Relaxed surfaces of Mo2Mn3Si (P63/mmc)

Miller indices refer to the conventional cell with roughly a = 4.8 Å, c = 7.7 Å. A slab's termination, or an adsorbate's site, needn't be the most stable one. Unless it was free, the lattice is the bulk crystal's, which may come from another functional.

A (0001) slab (24 Mn, 16 Mo and 8 Si atoms), relaxed in r2SCAN with the first 16 atoms held:
48
Lattice="4.7935 0 0 0 8.2881 0 0 0 28.8144" pbc="T T F"
Mo 0 2.769 12.627
Mo 2.397 6.913 12.627
Si 0 0 13.162
Si 2.397 4.144 13.162
Mo 2.397 1.375 13.696
Mo 0 5.52 13.696
Mn 0 1.465 15.119
Mn 1.181 3.436 15.119
Mn 3.612 3.436 15.119
Mn 2.397 5.609 15.119
Mn 1.215 7.58 15.119
Mn 3.578 7.58 15.119
Mo 2.397 1.375 16.542
Mo 0 5.52 16.542
Si 0 0 17.076
Si 2.397 4.144 17.076
Mn 0 1.502 7.301
Mn 1.205 3.503 7.25
Mn 3.589 3.503 7.25
Mn 2.397 5.646 7.301
Mn 1.192 7.647 7.25
Mn 3.601 7.647 7.25
Mo 2.397 1.39 8.75
Mo 0 5.534 8.75
Si 0 0.006 9.285
Si 2.397 4.15 9.285
Mo 0 2.769 9.766
Mo 2.397 6.913 9.766
Mn 1.218 0.718 11.211
Mn 3.575 0.718 11.211
Mn 2.397 2.684 11.207
Mn 1.179 4.862 11.211
Mn 3.615 4.862 11.211
Mn 0 6.828 11.207
Mo 0 2.758 17.657
Mo 2.397 6.902 17.657
Mn 1.202 0.691 19.04
Mn 3.591 0.691 19.04
Mn 2.397 2.69 19.017
Mn 1.194 4.836 19.04
Mn 3.599 4.836 19.04
Mn 0 6.835 19.017
Mo 0 2.747 20.471
Mo 2.397 6.891 20.471
Si 2.397 4.066 21.107
Si 0 8.21 21.107
Mo 2.397 1.277 21.163
Mo 0 5.421 21.163

A (11-20) slab (36 Mn, 24 Mo and 12 Si atoms, net moment 0.8 μB), relaxed in r2SCAN with the first 24 atoms held:
72
Lattice="7.8287 0 0 0 8.2881 0 0 0 27.779" pbc="T T F"
Mn 5.872 0.708 12.084
Mn 1.957 3.436 12.117
Mn 5.872 4.852 12.117
Mn 1.957 7.58 12.084
Si 0 0 13.299
Si 3.914 0 13.299
Mn 1.957 1.465 13.299
Mo 4.449 2.769 13.299
Mo 7.295 2.769 13.299
Mo 0.534 5.52 13.299
Mo 3.38 5.52 13.299
Mn 5.872 6.823 13.299
Mn 5.872 0.708 14.514
Mn 1.957 3.436 14.48
Mn 5.872 4.852 14.48
Mn 1.957 7.58 14.514
Mo 0.534 1.375 15.696
Mo 3.38 1.375 15.696
Mn 5.872 2.679 15.696
Si 0 4.144 15.696
Si 3.914 4.144 15.696
Mn 1.957 5.609 15.696
Mo 4.449 6.913 15.696
Mo 7.295 6.913 15.696
Mn 5.872 1.254 7.146
Mn 1.957 3.943 7.058
Mn 5.872 4.345 7.058
Mn 1.957 7.034 7.146
Mn 1.957 1.485 8.279
Mn 5.872 6.803 8.279
Si 0 0 8.55
Si 3.914 0 8.55
Mo 4.378 2.782 8.731
Mo 7.365 2.782 8.731
Mo 0.464 5.507 8.731
Mo 3.451 5.507 8.731
Mn 1.957 3.473 9.629
Mn 5.872 4.815 9.629
Mn 5.872 0.692 9.697
Mn 1.957 7.596 9.697
Mo 0.524 1.377 10.906
Mo 3.39 1.377 10.906
Mn 5.872 2.669 10.941
Mn 1.957 5.619 10.941
Mo 4.439 6.911 10.906
Mo 7.304 6.911 10.906
Si 0 4.144 10.988
Si 3.914 4.144 10.988
Mn 5.872 0.745 16.887
Mn 1.957 7.543 16.887
Mn 1.957 3.449 16.965
Mn 5.872 4.839 16.965
Si 0 0 18
Si 3.914 0 18
Mn 1.957 1.45 18.043
Mn 5.872 6.838 18.043
Mo 4.422 2.75 18.108
Mo 7.321 2.75 18.108
Mo 0.508 5.538 18.108
Mo 3.407 5.538 18.108
Mn 1.957 3.404 19.413
Mn 5.872 4.884 19.413
Mn 5.872 0.655 19.459
Mn 1.957 7.633 19.459
Mo 0.469 1.467 20.158
Mo 3.445 1.467 20.158
Mo 4.383 6.821 20.158
Mo 7.36 6.821 20.158
Si 0 4.144 20.426
Si 3.914 4.144 20.426
Mn 5.872 2.67 20.769
Mn 1.957 5.618 20.769

A (10-10) slab (48 Mn, 32 Mo and 16 Si atoms, net moment 18.9 μB), relaxed in r2SCAN:
96
Lattice="7.8287 0 0 0 9.587 0 0 0 31.1562" pbc="T T F"
Si 7.719 2.397 7.602
Si 4.024 7.19 7.602
Mn 5.503 1.192 7.837
Mn 5.503 3.602 7.837
Mn 6.24 5.985 7.837
Mn 6.24 8.395 7.837
Mn 2.349 2.397 8.277
Mn 1.565 7.19 8.277
Mo 0.498 0.211 8.819
Mo 0.498 4.583 8.819
Mo 3.416 5.004 8.819
Mo 3.416 9.376 8.819
Mn 5.872 0 9.947
Mn 5.872 4.794 9.947
Mo 4.406 2.397 10.149
Mo 7.337 7.19 10.149
Mo 7.348 2.397 10.175
Mo 4.395 7.19 10.175
Mn 1.986 1.215 10.633
Mn 1.986 3.578 10.633
Mn 1.929 6.009 10.633
Mn 1.929 8.372 10.633
Si 0.001 0.009 11.466
Si 0.001 4.784 11.466
Si 3.914 4.803 11.466
Si 3.914 9.578 11.466
Mn 5.862 1.21 12.162
Mn 5.862 3.584 12.162
Mn 5.881 6.003 12.162
Mn 5.881 8.377 12.162
Mo 0.533 2.397 12.81
Mo 3.388 2.397 12.821
Mo 0.527 7.19 12.821
Mo 3.381 7.19 12.81
Mn 1.957 0 12.877
Mn 1.957 4.794 12.877
Mn 5.871 2.397 14.125
Mn 5.872 7.19 14.125
Mo 4.441 0 14.201
Mo 7.302 0 14.201
Mo 4.441 4.794 14.201
Mo 7.302 4.793 14.201
Mn 1.959 1.177 14.858
Mn 1.959 3.616 14.858
Mn 1.955 5.971 14.858
Mn 1.955 8.41 14.858
Si 0.001 2.397 15.576
Si 3.915 2.397 15.58
Si 3.913 7.19 15.576
Si 7.828 7.19 15.58
Mn 5.873 1.177 16.298
Mn 5.873 3.616 16.298
Mn 5.87 5.971 16.298
Mn 5.87 8.41 16.298
Mo 0.526 0 16.955
Mo 3.388 0 16.955
Mn 1.957 2.397 17.032
Mo 0.526 4.794 16.955
Mo 3.388 4.793 16.955
Mn 1.958 7.19 17.032
Mn 5.872 0 18.279
Mo 4.448 2.397 18.346
Mo 7.302 2.397 18.335
Mn 5.872 4.794 18.279
Mo 4.441 7.19 18.335
Mo 7.296 7.19 18.346
Mn 1.948 1.21 18.994
Mn 1.948 3.584 18.994
Mn 1.966 6.003 18.994
Mn 1.966 8.377 18.994
Si 3.915 0.009 19.69
Si -0.001 4.803 19.69
Si 3.915 4.784 19.69
Si -0.001 9.578 19.69
Mn 5.9 1.215 20.523
Mn 5.9 3.578 20.523
Mn 5.843 6.009 20.523
Mn 5.843 8.372 20.523
Mo 0.492 2.397 21.007
Mo 3.434 2.397 20.981
Mo 0.48 7.19 20.981
Mo 3.423 7.19 21.007
Mn 1.957 0 21.209
Mn 1.957 4.794 21.209
Mo 4.412 0.211 22.337
Mo 4.412 4.583 22.337
Mo 7.331 5.004 22.337
Mo 7.331 9.376 22.337
Mn 6.264 2.397 22.88
Mn 5.479 7.19 22.88
Mn 1.589 1.192 23.319
Mn 1.589 3.602 23.319
Mn 2.325 5.985 23.319
Mn 2.325 8.395 23.319
Si 3.805 2.397 23.554
Si 0.109 7.19 23.554

A (11-22) slab (36 Mn, 24 Mo and 12 Si atoms), relaxed in r2SCAN:
72
Lattice="8.2881 0 0 0 9.1797 0 0 0 26.8441" pbc="T T F"
Mn 2.611 5.274 7.035
Mn 7.895 1.595 7.926
Mn 4.86 6.182 8.008
Mn 3.181 1.374 8.088
Mn 0.642 6.028 8.155
Si 4.192 3.815 8.323
Mo 6.915 4.213 8.391
Si 0.035 8.438 8.429
Mo 5.63 8.869 8.359
Mo 1.424 3.509 8.796
Mo 2.768 7.846 8.767
Mn 5.593 1.985 9.138
Mn 6.829 6.689 9.34
Mo 1.375 0.898 10.141
Mo 2.758 5.506 10.078
Mn 3.47 2.729 10.335
Mn 7.576 2.674 10.287
Mn 4.832 7.287 10.314
Si 4.097 0.448 10.374
Si 0.014 5.057 10.447
Mn 0.711 7.326 10.396
Mo 6.903 0.018 10.643
Mo 5.523 4.596 10.593
Mn 1.464 3.343 11.399
Mn 2.683 7.946 11.415
Mo 5.524 2.129 12.112
Mo 6.907 6.739 12.141
Si 8.287 1.681 12.421
Mn 3.433 3.947 12.374
Mn 7.563 3.956 12.427
Si 4.141 6.263 12.408
Mn 0.708 8.562 12.406
Mn 4.859 8.563 12.416
Mo 2.771 1.228 12.678
Mo 1.379 5.817 12.677
Mn 6.816 0.008 13.44
Mn 5.616 4.579 13.405
Mo 1.373 3.359 14.167
Mo 2.765 7.95 14.168
Mn 4.869 0.632 14.417
Si 4.145 2.906 14.423
Mn 3.436 5.205 14.439
Mn 7.573 5.204 14.428
Si 0.003 7.504 14.437
Mn 0.711 0.64 14.471
Mo 6.908 2.459 14.733
Mo 5.525 7.028 14.703
Mn 2.68 1.245 15.446
Mn 1.461 5.821 15.43
Mo 5.529 4.57 16.202
Mo 6.909 9.171 16.252
Mn 3.433 6.442 16.449
Si 4.13 8.711 16.398
Mn 0.674 1.859 16.51
Si 0.047 4.139 16.471
Mn 7.601 6.481 16.53
Mn 4.856 1.913 16.557
Mo 2.769 3.689 16.704
Mo 1.386 8.262 16.767
Mn 5.603 7.079 17.505
Mn 6.839 2.603 17.707
Mo 2.72 1.078 18.048
Mo 1.375 5.922 18.078
Si 4.11 5.329 18.416
Mo 5.517 0.375 18.454
Si 8.24 0.772 18.522
Mo 6.802 4.899 18.485
Mn 3.502 7.739 18.69
Mn 0.963 3.214 18.757
Mn 7.572 7.585 18.837
Mn 4.537 2.992 18.919
Mn 1.533 8.492 19.809

A (10-11) slab (36 Mn, 24 Mo and 12 Si atoms), relaxed in r2SCAN with the first 24 atoms held:
72
Lattice="9.1797 0 0 2.5031 9.2415 0 0 0 24.9627" pbc="T T F"
Mo 2.466 1.802 10.956
Mo 3.718 6.423 10.956
Mn 4.591 0.058 11.547
Mn 5.208 2.271 11.515
Mn 5.843 4.678 11.547
Mn 6.46 6.891 11.515
Si 7.512 2.912 11.815
Si 8.763 7.533 11.815
Mn 9.181 1.146 12.083
Mn 9.815 3.554 12.115
Mn 10.432 5.767 12.083
Mn 11.067 8.174 12.115
Mo 3.377 4.022 12.674
Mo 4.629 8.643 12.674
Mo 6.716 0.651 13.29
Mn 3.974 1.379 13.322
Mo 7.967 5.272 13.29
Mn 5.226 6 13.322
Si 1.67 2.008 13.648
Si 2.922 6.629 13.648
Mn 8.546 2.637 13.974
Mo 5.805 3.365 14.006
Mn 9.798 7.258 13.974
Mo 7.056 7.986 14.006
Mn 7.665 4.131 7.639
Mn 8.917 8.752 7.639
Mn 7.142 1.84 7.7
Mo 5.046 3.62 7.711
Mn 8.393 6.46 7.7
Mo 6.298 8.241 7.711
Si 8.674 0.088 8.311
Mn 1.903 0.779 8.345
Mn 2.542 2.956 8.291
Si 9.926 4.709 8.311
Mn 3.155 5.399 8.345
Mn 3.794 7.577 8.291
Mo 4.555 1.216 9.072
Mo 5.807 5.837 9.072
Mn 6.454 3.161 9.62
Mn 7.706 7.781 9.62
Mo 9.144 2.439 9.653
Mo 10.395 7.06 9.653
Si 4.127 3.837 10.072
Si 5.378 8.458 10.072
Mn 1.87 4.431 10.33
Mn 3.122 9.052 10.33
Mo 7.033 0.55 10.394
Mo 8.285 5.171 10.394
Mo 1.252 4.61 14.55
Mo 2.504 9.231 14.55
Mn 2.674 0.467 15.218
Mn 3.315 2.896 15.228
Mn 3.926 5.087 15.218
Mn 4.566 7.516 15.228
Si 5.059 1.092 15.417
Si 6.31 5.713 15.417
Mn 7.951 3.956 15.818
Mn 9.202 8.577 15.818
Mn 7.334 1.772 15.866
Mn 8.586 6.393 15.866
Mo 0.942 2.203 16.26
Mo 2.193 6.824 16.26
Mo 5.437 3.441 16.755
Mo 6.688 8.062 16.755
Si 8.539 0.137 17.09
Si 9.79 4.757 17.09
Mo 3.432 1.508 17.381
Mo 4.684 6.128 17.381
Mn 2.857 4.109 17.455
Mn 4.108 8.73 17.455
Mn 5.965 0.837 17.856
Mn 7.217 5.458 17.856

A (21-30) slab (48 Mn, 32 Mo and 16 Si atoms), relaxed in r2SCAN:
96
Lattice="7.8287 0 0 0 12.673 0 0 0 26.6063" pbc="T T F"
Mn 1.957 4.813 7.202
Mn 5.872 4.349 7.342
Mn 5.872 10.294 7.277
Mn 1.957 7.492 7.723
Mo 0.49 11.557 7.675
Mo 3.425 11.557 7.675
Mn 1.957 1.598 7.807
Si 0.013 8.962 7.899
Si 3.901 8.962 7.899
Mn 5.872 12.6 8.079
Mo 4.35 6.344 8.589
Mo 7.393 6.344 8.589
Mn 1.957 9.879 8.859
Mn 5.872 8.47 9.028
Mn 5.872 2.326 9.114
Mo 0.448 3.62 9.061
Mo 3.466 3.62 9.061
Si 0.004 0.891 9.4
Si 3.91 0.891 9.4
Mn 1.957 5.828 9.569
Mn 1.957 12.221 9.596
Mn 5.872 4.491 9.842
Mo 4.406 10.833 9.878
Mo 7.337 10.833 9.878
Mn 1.957 1.862 10.456
Mo 0.53 8.1 10.454
Mo 3.384 8.1 10.454
Mn 5.872 0.407 10.675
Mn 5.872 6.814 10.726
Si 3.915 5.401 11.034
Si 7.828 5.401 11.034
Mn 1.957 10.418 11.122
Mn 1.957 4.046 11.229
Mn 5.872 8.99 11.372
Mo 4.434 2.693 11.508
Mo 7.31 2.693 11.508
Mo 0.525 12.669 11.982
Mo 3.39 12.669 11.982
Mn 1.957 6.376 12.055
Mn 5.872 4.959 12.317
Mn 5.872 11.339 12.261
Si 0.001 9.956 12.503
Si 3.913 9.956 12.503
Mn 1.957 2.249 12.751
Mn 1.957 8.569 12.761
Mn 5.872 0.836 12.983
Mo 4.431 7.247 13.033
Mo 7.312 7.247 13.033
Mo 0.517 4.491 13.573
Mo 3.398 4.491 13.573
Mn 1.957 10.902 13.624
Mn 5.872 3.169 13.846
Mn 5.872 9.49 13.855
Si 3.915 1.782 14.104
Si 7.828 1.782 14.104
Mn 1.957 0.399 14.346
Mn 1.957 6.78 14.289
Mn 5.872 5.363 14.551
Mo 4.439 11.743 14.625
Mo 7.304 11.743 14.625
Mo 0.519 9.045 15.099
Mo 3.395 9.045 15.099
Mn 1.957 2.748 15.235
Mn 5.872 7.692 15.378
Mn 5.872 1.321 15.485
Si 0.001 6.337 15.573
Si 3.913 6.337 15.573
Mn 1.957 4.924 15.88
Mn 1.957 11.331 15.931
Mo 4.445 3.638 16.153
Mo 7.298 3.638 16.153
Mn 5.872 9.876 16.151
Mo 0.492 0.905 16.728
Mo 3.423 0.905 16.728
Mn 1.957 7.248 16.764
Mn 5.872 5.91 17.037
Mn 5.872 12.191 17.011
Si 3.919 10.847 17.207
Si 7.824 10.847 17.207
Mo 4.362 8.118 17.545
Mo 7.381 8.118 17.545
Mn 1.957 9.412 17.493
Mn 1.957 3.269 17.578
Mn 5.872 1.86 17.748
Mo 0.437 5.396 18.019
Mo 3.477 5.396 18.019
Mn 1.957 11.811 18.528
Si 3.928 2.776 18.707
Si 7.815 2.776 18.707
Mn 5.872 10.14 18.8
Mo 4.404 0.181 18.931
Mo 7.339 0.181 18.931
Mn 5.872 4.247 18.884
Mn 1.957 1.445 19.329
Mn 1.957 7.39 19.266
Mn 5.872 6.924 19.404

A (10-12) slab (24 Mn, 16 Mo and 8 Si atoms), relaxed in r2SCAN:
48
Lattice="4.7935 0 0 0 11.4009 0 0 0 25.7824" pbc="T T F"
Mn 1.189 3.488 7.478
Mn 3.605 3.488 7.478
Mo 2.397 5.879 7.729
Mn 2.397 8.78 7.899
Mo 0 0.94 8.398
Si 2.397 11.072 8.629
Si 0 5.286 8.654
Mn 2.397 2.077 8.959
Mo 0 9.73 9.335
Mn 1.2 7.287 9.451
Mn 3.593 7.287 9.451
Mo 2.397 4.687 9.917
Mo 0 3 10.147
Mn 1.194 0.518 10.571
Mn 3.6 0.518 10.571
Mo 2.397 9.424 10.86
Mn 0 5.673 11.035
Si 2.397 2.384 11.461
Si 0 8.051 11.468
Mn 0 10.466 11.895
Mo 2.397 6.692 12.001
Mn 1.175 4.245 12.411
Mn 3.619 4.245 12.411
Mo 0 1.731 12.787
Mo 2.397 11.383 12.996
Mn 1.222 8.87 13.371
Mn 3.571 8.87 13.371
Mo 0 6.422 13.782
Mn 2.397 2.649 13.887
Si 2.397 5.063 14.314
Si 0 10.731 14.322
Mn 2.397 7.442 14.747
Mo 0 3.691 14.922
Mn 1.203 1.196 15.211
Mn 3.591 1.196 15.211
Mo 2.397 10.115 15.635
Mo 0 8.428 15.865
Mn 1.197 5.827 16.331
Mn 3.597 5.827 16.331
Mo 2.397 3.385 16.447
Mn 0 11.037 16.824
Si 2.397 7.828 17.128
Si 0 2.043 17.153
Mo 2.397 0.774 17.384
Mn 0 4.335 17.883
Mo 0 7.236 18.053
Mn 1.208 9.627 18.304
Mn 3.586 9.627 18.304
